Relaxed structures from a DFT study of AsH3 adsorbed on a free monolayer of h-BN

They can include metastable forms and reference structures, such as a clean host or a free molecule. Learned potentials proposed many of the starting structures, and made any amorphous part.

A slab (AsB25H3N25), relaxed in r2SCAN+rVV10 with the first atom held:
54
Lattice="12.5026 0 0 -6.2513 10.8276 0 0 0 17" pbc="T T F"
B 0 1.444 5.028
N 1.249 0.722 5.031
N 3.749 0.722 5.048
N 6.25 0.722 5.048
N 8.751 0.722 5.033
N 11.251 0.722 5.017
B 2.499 1.444 5.043
B 4.999 1.444 5.05
B 7.5 1.444 5.043
B 10 1.444 5.025
N -0.001 2.887 5.039
N 2.499 2.888 5.047
N 7.5 2.888 5.046
N 10.001 2.888 5.033
B -1.252 3.609 5.04
B 1.249 3.609 5.047
B 6.25 3.609 5.05
B 8.75 3.61 5.043
N -1.252 5.053 5.049
N 8.75 5.053 5.049
N 2.499 7.219 5.05
N 5 7.219 5.047
N 7.5 7.219 5.05
B 1.249 7.94 5.05
B 3.749 7.94 5.044
B 6.25 7.941 5.044
N -3.752 9.384 5.047
N 1.249 9.384 5.047
N 3.75 9.384 5.034
N 6.25 9.384 5.034
B -5.002 10.106 5.039
B -2.502 10.106 5.049
B -0.002 10.106 5.049
B 2.499 10.106 5.037
B 5 10.105 5.026
N 5 2.888 5.051
B 3.749 3.609 5.051
N 1.249 5.053 5.052
N 3.749 5.053 5.052
N 6.25 5.053 5.051
B -2.502 5.775 5.05
B -0.001 5.775 5.052
B 2.499 5.775 5.052
B 5 5.775 5.051
B 7.5 5.775 5.051
N -2.502 7.219 5.053
N -0.001 7.219 5.053
B -3.752 7.941 5.05
B -1.252 7.941 5.053
N -1.252 9.384 5.052
H 10.766 1.998 7.948
H 4 10.713 7.969
As 11.439 0.72 8.412
H 10.869 0.873 9.811

A slab (AsB25H3N25), relaxed in r2SCAN+rVV10 with the first atom held:
54
Lattice="12.5026 0 0 -6.2513 10.8276 0 0 0 17" pbc="T T F"
B 0 1.444 5.028
N 1.25 0.722 5.027
N 3.751 0.722 5
N 6.251 0.722 4.986
N 8.752 0.722 4.993
N 11.252 0.722 5.022
B 2.501 1.444 5.013
B 5.001 1.444 4.992
B 7.501 1.444 4.987
B 10.002 1.444 5.003
N 0 2.888 5.009
N 2.5 2.888 5.006
N 5.001 2.888 4.991
N 7.502 2.888 4.985
N 10.002 2.888 4.988
B -1.25 3.609 4.984
B 1.25 3.61 4.999
B 3.751 3.61 4.994
B 6.251 3.61 4.986
B 8.752 3.61 4.98
N -1.25 5.053 4.959
N 1.25 5.053 4.979
N 3.751 5.053 4.987
N 6.251 5.053 4.983
N 8.752 5.053 4.972
B -2.501 5.776 4.961
B 0.001 5.776 4.964
B 2.501 5.775 4.981
B 5.001 5.775 4.986
B 7.501 5.776 4.979
N -2.501 7.219 4.96
N 0 7.219 4.962
N 2.501 7.219 4.978
N 5.001 7.219 4.988
N 7.502 7.219 4.983
B -3.751 7.941 4.98
B -1.251 7.941 4.968
B 1.25 7.941 4.973
B 3.751 7.941 4.987
B 6.251 7.941 4.993
N -3.751 9.384 4.995
N -1.25 9.384 4.978
N 1.25 9.384 4.979
N 3.751 9.384 4.995
N 6.251 9.384 5.008
B -5.001 10.106 5.012
B -2.501 10.106 4.992
B 0 10.106 4.981
B 2.5 10.106 4.99
B 5.001 10.106 5.01
H -2.165 4.076 7.907
H -0.042 4.548 7.905
As -1.311 5.247 8.355
H -1.184 4.68 9.758

A slab (AsB25H3N25), relaxed in r2SCAN+rVV10 with the first atom held:
54
Lattice="12.5026 0 0 -6.2513 10.8276 0 0 0 17" pbc="T T F"
B 0 1.444 5.028
N 1.25 0.722 5.024
N 3.751 0.722 5.009
N 6.252 0.722 5.005
N 8.752 0.722 5.023
N 11.253 0.722 5.029
B 2.501 1.444 5.02
B 5.002 1.444 5.013
B 7.502 1.444 5.019
B 10.002 1.444 5.028
N 0 2.888 5.029
N 2.501 2.888 5.027
N 5.001 2.888 5.024
N 7.502 2.888 5.027
N 10.002 2.888 5.03
B -1.25 3.609 5.029
B 1.25 3.609 5.029
B 3.751 3.609 5.027
B 6.252 3.609 5.027
B 8.752 3.609 5.029
N -1.25 5.053 5.025
N 1.25 5.053 5.027
N 3.751 5.053 5.03
N 6.252 5.053 5.03
N 8.752 5.053 5.028
B -2.5 5.775 5.021
B 0 5.775 5.021
B 2.501 5.775 5.028
B 5.001 5.775 5.03
B 7.502 5.775 5.028
N -2.5 7.219 5.01
N 0 7.219 5.01
N 2.501 7.219 5.024
N 5.001 7.219 5.03
N 7.502 7.219 5.025
B -3.751 7.94 5.015
B -1.25 7.94 4.999
B 1.251 7.941 5.013
B 3.751 7.941 5.027
B 6.251 7.941 5.028
N -3.75 9.384 5.009
N -1.25 9.384 4.988
N 1.251 9.384 5.005
N 3.751 9.384 5.027
N 6.252 9.384 5.027
B -5.001 10.106 5.02
B -2.501 10.106 4.999
B 0.001 10.107 4.999
B 2.501 10.106 5.019
B 5.001 10.106 5.028
H -1.29 8.093 7.997
H -2.414 9.953 7.991
As -1.008 9.534 8.376
H -1.425 9.287 9.815
